Relaxed structures: C2/m NbAs2(10-1) on I4/m Nb21S8(100)

2 cells of NbAs2(10-1) on 1 of Nb21S8(100), with [010] along [001]; the film is strained by −1.3% and −4.1% in the plane and +1.9% along its normal. The learned potential PET-MAD placed the film on the substrate, for up to three pairs of terminations. DFT then relaxed up to 6 Å on each side of the interface, with the rest of the substrate held and the rest of the film rigid, and the same atoms of each slab alone.

The interface (32 As, 58 Nb and 16 S atoms), relaxed in r2SCAN+rVV10:
106
Lattice="3.3592 0 0 0 16.8004 0 0 0 44.8" pbc="T T F"
S 1.685 14.486 6.899
Nb 0.006 16.407 6.986
Nb 1.688 5.261 7.422
Nb 1.688 1.814 7.527
Nb 1.685 11.929 7.737
S 1.677 9.428 8.076
S 0.005 3.567 8.171
Nb 0.001 7.48 8.423
Nb 0.007 13.763 8.658
Nb 1.681 15.959 9.201
S 1.68 6.041 9.6
Nb 3.358 10.684 9.597
Nb 0.002 1.374 9.717
Nb 1.68 3.716 10.212
Nb 1.679 8.41 10.519
Nb 1.679 13.024 10.914
Nb 3.358 6.148 11.416
Nb 3.358 15.414 11.432
S 1.678 10.675 11.615
Nb 1.68 0.833 11.936
Nb 0 3.11 12.527
Nb 0 9.218 12.823
S 0 13.216 12.834
S 1.68 7.324 12.872
Nb 1.68 14.839 13.676
Nb 1.68 5.065 13.773
Nb 1.68 11.607 13.901
S 1.68 2.268 14.151
Nb 0 0.325 14.305
Nb 1.68 8.076 15.227
S 0 6.132 15.381
Nb 0 13.594 15.631
Nb 0 3.335 15.759
Nb 0 10.361 15.856
S 0 1.077 16.66
S 1.68 11.985 16.698
Nb 1.68 15.983 16.709
Nb 1.68 5.29 17.005
Nb 0 7.544 17.596
S 0 14.522 17.904
Nb 1.679 2.249 18.141
Nb 1.68 9.743 18.116
Nb 0 12.173 18.602
Nb 0.001 0.009 19.012
Nb 0 4.664 19.301
Nb 1.679 7.027 19.811
Nb 1.679 14.594 19.827
S 0 2.331 20.027
Nb 0 9.195 20.335
Nb 1.68 11.492 20.769
Nb 1.68 0.855 21.129
S 1.68 4.785 21.232
S 0 15.755 21.431
Nb 0 13.383 22.049
Nb 0 6.433 22.092
Nb 0 3.199 22.296
S 0 10.796 22.399
Nb 1.679 8.952 22.761
As 1.68 14.318 23.992
As 1.679 6.348 24.083
As 1.679 2.701 24.252
As 1.68 10.847 24.784
Nb 0 4.536 25.162
Nb 0 12.771 25.338
Nb 0 7.399 25.83
Nb 0 15.648 25.763
As 1.68 0.842 26.144
As 1.68 9.274 26.488
As 1.68 5.687 27.006
As 1.68 14.025 27.037
As 0 3.32 27.649
As 0 11.676 27.776
As 0 16.494 28.284
As 0 8.1 28.386
Nb 1.679 1.615 28.848
Nb 1.68 10.011 28.987
Nb 1.679 4.493 29.487
Nb 1.679 12.893 29.487
As 0 6.427 30.058
As 0 14.827 30.058
As 0.001 2.798 30.697
As 0.001 11.198 30.697
As 1.679 0.483 31.415
As 1.679 8.883 31.415
As 1.678 5.257 32.044
As 1.678 13.658 32.044
Nb 0 7.187 32.619
Nb 0 15.587 32.619
Nb 3.358 1.672 33.203
Nb 3.358 10.072 33.203
As 1.679 3.598 33.743
As 1.679 11.998 33.743
As 1.68 8.386 34.389
As 1.68 16.786 34.389
As 0.001 6.096 35.068
As 0.001 14.497 35.068
As 3.359 2.397 35.842
As 3.359 10.797 35.842
Nb 1.679 4.409 36.263
Nb 1.679 12.809 36.263
Nb 1.681 7.288 36.836
Nb 1.681 15.688 36.836
As 0.001 0.765 37.603
As 0.001 9.166 37.603
As 0.003 5.54 38.01
As 0.003 13.94 38.01

The strained slab of C2/m NbAs2(10-1) alone (32 As and 16 Nb atoms), relaxed in r2SCAN+rVV10:
48
Lattice="3.3592 0 0 0 16.8004 0 0 0 28" pbc="T T F"
As 1.681 6.195 7.017
As 1.681 14.595 7.017
As 1.681 2.579 7.528
As 1.681 10.979 7.528
Nb 0.001 4.432 8.211
Nb 0.001 12.832 8.211
Nb 0.001 7.322 8.772
Nb 0.001 15.722 8.772
As 1.681 0.892 9.232
As 1.681 9.293 9.232
As 1.681 5.632 9.964
As 1.681 14.032 9.964
As 0.001 3.303 10.667
As 0.001 11.703 10.667
As 0.001 8.079 11.314
As 0.001 16.479 11.314
Nb 1.681 1.589 11.854
Nb 1.681 9.989 11.854
Nb 1.68 4.47 12.434
Nb 1.68 12.87 12.434
As 0.001 6.404 13.004
As 0.001 14.805 13.004
As 0.002 2.775 13.643
As 0.002 11.175 13.643
As 1.68 0.46 14.361
As 1.68 8.86 14.361
As 1.679 5.234 14.991
As 1.679 13.635 14.991
Nb 0.001 7.164 15.565
Nb 0.001 15.565 15.565
Nb 0 1.649 16.149
Nb 0 10.049 16.149
As 1.68 3.575 16.689
As 1.68 11.975 16.689
As 1.681 8.363 17.335
As 1.681 16.763 17.335
As 0.002 6.074 18.015
As 0.002 14.474 18.015
As 0.001 2.374 18.789
As 0.001 10.774 18.789
Nb 1.68 4.386 19.209
Nb 1.68 12.787 19.209
Nb 1.682 7.265 19.782
Nb 1.682 15.665 19.782
As 0.002 0.743 20.549
As 0.002 9.143 20.549
As 0.003 5.517 20.956
As 0.003 13.917 20.956
